Relaxed structures: LaPt2ZnSi

One point defect at a time was put into LaPt2ZnSi: Pt-on-Si antisite; La vacancy; C interstitial. The perfect cell has 30 atoms. Its lattice was held, and the atoms relaxed.

A neutral Pt-on-Si antisite in LaPt2ZnSi (P4/nmm), 30-atom cell, relaxed in r2SCAN:
{"group": "Cmm2", "cell": {"a": 5.995, "b": 17.985, "c": 10.472}, "sites": [["La", "2a", 0, 0, 0.2625], ["La", "2b", 0, 0.5, 0.7485], ["La", "4e", 0, 0.1586, 0.7552], ["La", "4e", 0, 0.3304, 0.2453], ["Pt", "2a", 0, 0, 0.5867], ["Pt", "2a", 0, 0, 0.8357], ["Pt", "2b", 0, 0.5, 0.3575], ["Pt", "4c", 0.25, 0.25, 0.0027], ["Pt", "4e", 0, 0.1697, 0.351], ["Pt", "4e", 0, 0.329, 0.6611], ["Pt", "8f", 0.2453, 0.4179, 0.0092], ["Si", "2b", 0, 0.5, 0.1302], ["Si", "4e", 0, 0.1646, 0.1209], ["Si", "4e", 0, 0.3338, 0.8882], ["Zn", "4c", 0.25, 0.25, 0.505], ["Zn", "8f", 0.229, 0.4064, 0.4958]]}

A neutral Pt-on-Si antisite in LaPt2ZnSi (P4/nmm), 30-atom cell, relaxed in PBEsol:
{"group": "Cmm2", "cell": {"a": 5.921, "b": 17.763, "c": 10.482}, "sites": [["La", "2a", 0, 0, 0.2649], ["La", "2b", 0, 0.5, 0.7463], ["La", "4e", 0, 0.1593, 0.7553], ["La", "4e", 0, 0.3307, 0.245], ["Pt", "2a", 0, 0, 0.5858], ["Pt", "2a", 0, 0, 0.8321], ["Pt", "2b", 0, 0.5, 0.3589], ["Pt", "4c", 0.25, 0.25, 0.0033], ["Pt", "4e", 0, 0.1701, 0.35], ["Pt", "4e", 0, 0.3283, 0.6626], ["Pt", "8f", 0.2483, 0.4193, 0.008], ["Si", "2b", 0, 0.5, 0.1331], ["Si", "4e", 0, 0.1642, 0.1224], ["Si", "4e", 0, 0.3349, 0.8878], ["Zn", "4c", 0.25, 0.25, 0.5047], ["Zn", "8f", 0.2286, 0.4052, 0.4963]]}

A neutral La vacancy in LaPt2ZnSi (P4/nmm), 30-atom cell, relaxed in r2SCAN:
{"group": "Cmm2", "cell": {"a": 5.995, "b": 17.985, "c": 10.472}, "sites": [["La", "2b", 0, 0.5, 0.7499], ["La", "4e", 0, 0.1676, 0.7466], ["La", "4e", 0, 0.3347, 0.254], ["Pt", "2a", 0, 0, 0.658], ["Pt", "2b", 0, 0.5, 0.3503], ["Pt", "4c", 0.25, 0.25, 0.998], ["Pt", "4e", 0, 0.1682, 0.3506], ["Pt", "4e", 0, 0.3374, 0.6446], ["Pt", "8f", 0.2488, 0.4162, 0.0029], ["Si", "2a", 0, 0, 0.8873], ["Si", "2b", 0, 0.5, 0.1226], ["Si", "4e", 0, 0.1668, 0.1221], ["Si", "4e", 0, 0.334, 0.8795], ["Zn", "4c", 0.25, 0.25, 0.5012], ["Zn", "8f", 0.2356, 0.0781, 0.4939]]}

A neutral La vacancy in LaPt2ZnSi (P4/nmm), 30-atom cell, relaxed in PBEsol:
{"group": "Cmm2", "cell": {"a": 5.921, "b": 17.763, "c": 10.482}, "sites": [["La", "2b", 0, 0.5, 0.7486], ["La", "4e", 0, 0.1676, 0.746], ["La", "4e", 0, 0.3345, 0.2548], ["Pt", "2a", 0, 0, 0.6581], ["Pt", "2b", 0, 0.5, 0.3505], ["Pt", "4c", 0.25, 0.25, 0.9983], ["Pt", "4e", 0, 0.1679, 0.3505], ["Pt", "4e", 0, 0.3375, 0.645], ["Pt", "8f", 0.2485, 0.4163, 0.0024], ["Si", "2a", 0, 0, 0.885], ["Si", "2b", 0, 0.5, 0.1251], ["Si", "4e", 0, 0.1666, 0.124], ["Si", "4e", 0, 0.3338, 0.8771], ["Zn", "4c", 0.25, 0.25, 0.5012], ["Zn", "8f", 0.2366, 0.0786, 0.4944]]}

A neutral C interstitial in LaPt2ZnSi (P4/nmm), 30-atom cell, relaxed in r2SCAN:
31
Lattice="4.2391 4.2391 0 -8.4783 4.2391 0 0 0 10.4724" pbc="T T T"
Si 0.163 2.246 0.824
Si -4.245 2.189 1.291
Si -4.134 6.317 1.291
C 0.264 2.347 2.584
La -1.9 4.1 2.593
La 2.158 4.241 2.569
La -6.461 4.422 2.593
Pt -4.241 2.187 3.623
Pt -4.135 6.321 3.623
Pt 0.019 2.102 4.471
Zn -4.201 4.25 5.186
Zn -2.073 6.361 5.186
Zn -2.309 2.106 5.317
Zn 0.04 4.47 5.318
Zn -6.092 6.363 5.318
Zn -4.216 8.252 5.317
Pt -6.315 4.23 6.751
Pt -2.093 4.247 6.751
Pt 2.145 4.228 6.833
La 0.023 2.106 7.815
La -4.263 2.193 7.832
La -4.129 6.299 7.832
Si -6.31 4.222 9.139
Si -2.1 4.252 9.139
Si 2.073 4.156 9.206
Pt -0.07 4.472 10.336
Pt -6.089 6.252 10.336
Pt -2.09 2.078 10.389
Pt -4.113 4.182 10.447
Pt -2.141 6.448 10.447
Pt -4.244 8.471 10.389

A neutral C interstitial in LaPt2ZnSi (P4/nmm), 30-atom cell, relaxed in PBEsol:
31
Lattice="4.1867 4.1867 0 -8.3734 4.1867 0 0 0 10.4818" pbc="T T T"
Si 0.15 2.208 0.858
Si -4.19 2.158 1.296
Si -4.086 6.241 1.296
C 0.001 2.059 2.611
La -1.885 4.049 2.6
La 2.167 4.225 2.574
La -6.382 4.359 2.6
Pt -4.2 2.173 3.612
Pt -4.071 6.231 3.612
Pt 0.052 2.11 4.508
Zn -4.138 4.202 5.2
Zn -2.042 6.293 5.2
Zn -2.288 2.102 5.317
Zn 0.057 4.444 5.315
Zn -5.987 6.301 5.315
Zn -4.142 8.143 5.317
Pt -6.229 4.197 6.76
Pt -2.047 4.202 6.76
Pt 2.144 4.202 6.832
La 0.035 2.092 7.824
La -4.199 2.173 7.838
La -4.071 6.232 7.838
Si -6.217 4.187 9.128
Si -2.057 4.214 9.128
Si 2.053 4.111 9.192
Pt -2.072 2.07 10.37
Pt -4.057 4.134 10.445
Pt -0.058 4.399 10.377
Pt -6.032 6.186 10.377
Pt -2.111 6.374 10.445
Pt -4.174 8.359 10.37
